Relaxed crystal structures

Ba3PtSe5 (P63/mcm), relaxed in r2SCAN+rVV10:
{"group": "P6_3/mcm", "cell": {"a": 9.007, "c": 7.329}, "sites": [["Pt", "2b", 0, 0, 0], ["Se", "6g", 0.2045, 0, 0.25], ["Ba", "6g", 0.5875, 0, 0.25], ["Se", "4d", "1/3", "2/3", 0]]}

K2BaPtSe5 (P21/m), no spin, relaxed in r2SCAN+rVV10:
{"group": "P2_1/m", "cell": {"a": 9.949, "b": 6.356, "c": 9.447, "beta": 121.43}, "sites": [["Pt", "2a", 0, 0, 0], ["Se", "2e", 0.1933, 0.25, -0.0128], ["Se", "2e", 0.0321, 0.25, 0.2243], ["Se", "2e", 0.7965, 0.25, 0.7887], ["Ba", "2e", 0.6588, 0.25, 0.0223], ["K", "2e", -0.0216, 0.25, 0.5906], ["K", "2e", 0.4078, 0.25, 0.3894], ["Se", "4f", 0.3428, 0.0615, 0.6876]]}

K2BaPtSe5 (P21/m), relaxed in r2SCAN+rVV10:
{"group": "P2_1/m", "cell": {"a": 9.949, "b": 6.356, "c": 9.446, "beta": 121.43}, "sites": [["Pt", "2a", 0, 0, 0], ["Se", "2e", 0.1933, 0.25, -0.0128], ["Se", "2e", 0.032, 0.25, 0.2243], ["Se", "2e", 0.7966, 0.25, 0.7887], ["Ba", "2e", 0.6588, 0.25, 0.0223], ["K", "2e", -0.0216, 0.25, 0.5906], ["K", "2e", 0.4078, 0.25, 0.3894], ["Se", "4f", 0.3428, 0.0615, 0.6876]]}

Rb2PtSe5 (P21/m), relaxed in r2SCAN+rVV10:
{"group": "P2_1/m", "cell": {"a": 7.118, "b": 7.678, "c": 8.724, "beta": 109.85}, "sites": [["Pt", "2a", 0, 0, 0], ["Se", "2e", 0.2373, 0.25, 1.0262], ["Se", "2e", 0.7658, 0.25, 0.0032], ["Se", "4f", 0.844, -0.0053, 0.6951], ["Se", "2e", 0.9412, 0.25, 0.5874], ["Rb", "4f", 0.6285, -0.0058, 0.2659]]}

K4PtTeSe4 (Pmmm), relaxed in r2SCAN+rVV10:
{"group": "Pmmm", "cell": {"a": 3.876, "b": 7.611, "c": 9.644}, "sites": [["K", "2q", 0, 0, 0.2953], ["K", "2t", 0.5, 0.5, 0.1969], ["Pt", "1b", 0.5, 0, 0], ["Te", "1g", 0, 0.5, 0.5], ["Se", "2m", 0, 0.2132, 0], ["Se", "2p", 0.5, 0.2353, 0.5]]}

K4PtSe5 (Pmm2), no spin, relaxed in r2SCAN+rVV10:
{"group": "Pmm2", "cell": {"a": 9.536, "b": 7.498, "c": 3.834}, "sites": [["Pt", "1a", 0, 0, 0], ["Se", "2g", 0, 0.2175, 0.5021], ["K", "2e", 0.2962, 0, 0.4659], ["Se", "1d", 0.5, 0.5, 0.5466], ["Se", "2h", 0.5, 0.247, -0.0426], ["K", "2f", 0.2055, 0.5, 0.0143]]}

K4PtSe5 (Pmm2), relaxed in r2SCAN+rVV10:
{"group": "Pmm2", "cell": {"a": 7.498, "b": 9.536, "c": 3.834}, "sites": [["K", "2g", 0, 0.2962, 0], ["K", "2h", 0.5, 0.2055, 0.4518], ["Pt", "1a", 0, 0, 0.4662], ["Se", "1d", 0.5, 0.5, 0.9194], ["Se", "2e", 0.2175, 0, 0.9641], ["Se", "2f", 0.247, 0.5, 0.5086]]}

K4PtSe5 (Pmma), no spin, relaxed in r2SCAN+rVV10:
{"group": "Pmma", "cell": {"a": 7.643, "b": 9.523, "c": 7.556}, "sites": [["Pt", "2a", 0, 0, 0], ["Se", "2e", 0.25, 0, 0.2165], ["Se", "2e", 0.25, 0, 0.783], ["K", "4k", 0.25, 0.2957, 0.9966], ["K", "4h", 0, 0.2062, 0.5], ["Se", "2f", 0.25, 0.5, 0.4565], ["Se", "4j", 0.0064, 0.5, 0.2443]]}

Rb2K2PtSe5 (Pmma), relaxed in r2SCAN+rVV10:
{"group": "Pmma", "cell": {"a": 7.692, "b": 9.713, "c": 7.709}, "sites": [["Pt", "2a", 0, 0, 0], ["Se", "2e", 0.25, 0, 0.2097], ["Se", "2e", 0.25, 0, 0.79], ["K", "4k", 0.25, 0.2946, 0.998], ["Rb", "4h", 0, 0.2036, 0.5], ["Se", "2f", 0.25, 0.5, 0.4378], ["Se", "4j", 0.0061, 0.5, 0.2397]]}

Rb2SrPtSe5 (P21/m), no spin, relaxed in r2SCAN+rVV10:
{"group": "P2_1/m", "cell": {"a": 10.055, "b": 6.299, "c": 9.518, "beta": 121.38}, "sites": [["Pt", "2a", 0, 0, 0], ["Se", "2e", 0.1917, 0.25, -0.0128], ["Se", "2e", 0.0185, 0.25, 0.2173], ["Se", "2e", 0.7936, 0.25, 0.7947], ["Sr", "2e", 0.6613, 0.25, 0.0178], ["Rb", "2e", -0.0281, 0.25, 0.5822], ["Rb", "2e", 0.4058, 0.25, 0.3957], ["Se", "4f", 0.3571, 0.0591, 0.7181]]}
